Relaxed crystal structures

GdCd4O(BO3)3 (Cm), relaxed in PBE:
{"group": "Cm", "cell": {"a": 8.023, "b": 15.922, "c": 3.567, "beta": 100.33}, "sites": [["Gd", "2a", 0, 0, 0], ["Cd", "4b", 0.1415, 0.3875, 0.3345], ["Cd", "4b", 0.2646, 0.1835, 0.643], ["B", "2a", 0.3714, 0, 0.7081], ["B", "4b", 0.4532, 0.3029, 0.0908], ["O", "2a", 0.1972, 0, 0.5941], ["O", "2a", 0.8217, 0, 0.4249], ["O", "4b", 0.0907, 0.1434, 0.0813], ["O", "4b", 0.2936, 0.3245, 0.8946], ["O", "4b", 0.4575, 0.0759, 0.7648], ["O", "4b", 0.4745, 0.2309, 0.3085]]}

Rb3GdV2O8 (P-3m1), relaxed in PBE:
{"group": "P-3m1", "cell": {"a": 6.102, "c": 8.022}, "sites": [["Gd", "1a", 0, 0, 0], ["Rb", "1b", 0, 0, 0.5], ["Rb", "2d", "1/3", "2/3", 0.7933], ["V", "2d", "1/3", "2/3", 0.2416], ["O", "2d", "1/3", "2/3", 0.4487], ["O", "6i", 0.1772, 0.8228, 0.1689]]}

RbGdTe2 (R-3m), relaxed in PBE:
{"group": "R-3m", "cell": {"a": 4.579, "c": 25.627}, "sites": [["Rb", "3a", 0, 0, 0], ["Gd", "3b", 0, 0, 0.5], ["Te", "6c", 0, 0, 0.2334]]}

Cs9GdTe6 (I-4), relaxed in PBE:
{"group": "I-4", "cell": {"a": 10.795, "c": 16.073}, "sites": [["Gd", "2a", 0, 0, 0], ["Te", "2b", 0, 0, 0.5], ["Te", "2c", 0, 0.5, 0.25], ["Cs", "2d", 0, 0.5, 0.75], ["Te", "8g", 0.2198, -0.0034, 0.1137], ["Cs", "8g", 0.6512, 0.6853, 0.8115], ["Cs", "8g", 0.3506, 0.8173, 0.9351]]}

Cs9GdTe8 (I-4), relaxed in PBE:
{"group": "I-4", "cell": {"a": 11.15, "c": 16.941}, "sites": [["Gd", "2a", 0, 0, 0], ["Te", "4e", 0, 0, 0.4171], ["Te", "4f", 0, 0.5, 0.1677], ["Cs", "2d", 0, 0.5, 0.75], ["Te", "8g", 0.2146, 0.0067, 0.1104], ["Cs", "8g", 0.6782, 0.7292, 0.7799], ["Cs", "8g", 0.3337, 0.7806, 0.9705]]}

Cs6Rb3GdTe6 (P1), relaxed in PBE:
{"group": "P1", "cell": {"a": 10.432, "b": 10.506, "c": 10.578, "alpha": 97.33, "beta": 99.6, "gamma": 119.04}, "sites": [["Gd", "1a", 0, 0, 0], ["Te", "1a", 0.0888, 0.0867, 0.2989], ["Te", "1a", 0.728, 0.6875, 0.9095], ["Te", "1a", 0.2434, 0.9825, 0.8974], ["Te", "1a", 0.9175, 0.215, 0.9053], ["Te", "1a", 0.4454, 0.776, 0.4213], ["Te", "1a", 0.7795, 0.4357, 0.3928], ["Rb", "1a", 0.4172, 0.0454, 0.2527], ["Rb", "1a", 0.086, 0.4317, 0.2498], ["Cs", "1a", 0.5194, 0.8725, 0.793], ["Cs", "1a", 0.9715, 0.5604, 0.7803], ["Rb", "1a", 0.6975, 0.7198, 0.2484], ["Cs", "1a", 0.6376, 0.3283, 0.0126], ["Cs", "1a", 0.4829, 0.4619, 0.5405], ["Cs", "1a", 0.1323, 0.8392, 0.5125], ["Cs", "1a", 0.8427, 0.1314, 0.5265]]}

Cs9GdTe6 (Cm), relaxed in PBE:
{"group": "Cm", "cell": {"a": 10.575, "b": 18.458, "c": 10.689, "beta": 105.02}, "sites": [["Cs", "2a", 0, 0, 0], ["Cs", "2a", 0.0969, 0, 0.5363], ["Cs", "2a", 0.3608, 0, 0.2672], ["Cs", "4b", 0.1228, 0.3524, 0.5066], ["Cs", "4b", 0.3572, 0.1902, 0.7837], ["Cs", "4b", 0.3782, 0.3077, 0.2264], ["Gd", "2a", 0.6111, 0, 0.9804], ["Te", "2a", 0.3179, 0, 0.9034], ["Te", "2a", 0.7303, 0, 0.271], ["Te", "4b", 0.2179, 0.3695, 0.8772], ["Te", "4b", 0.2414, 0.1668, 0.4141]]}
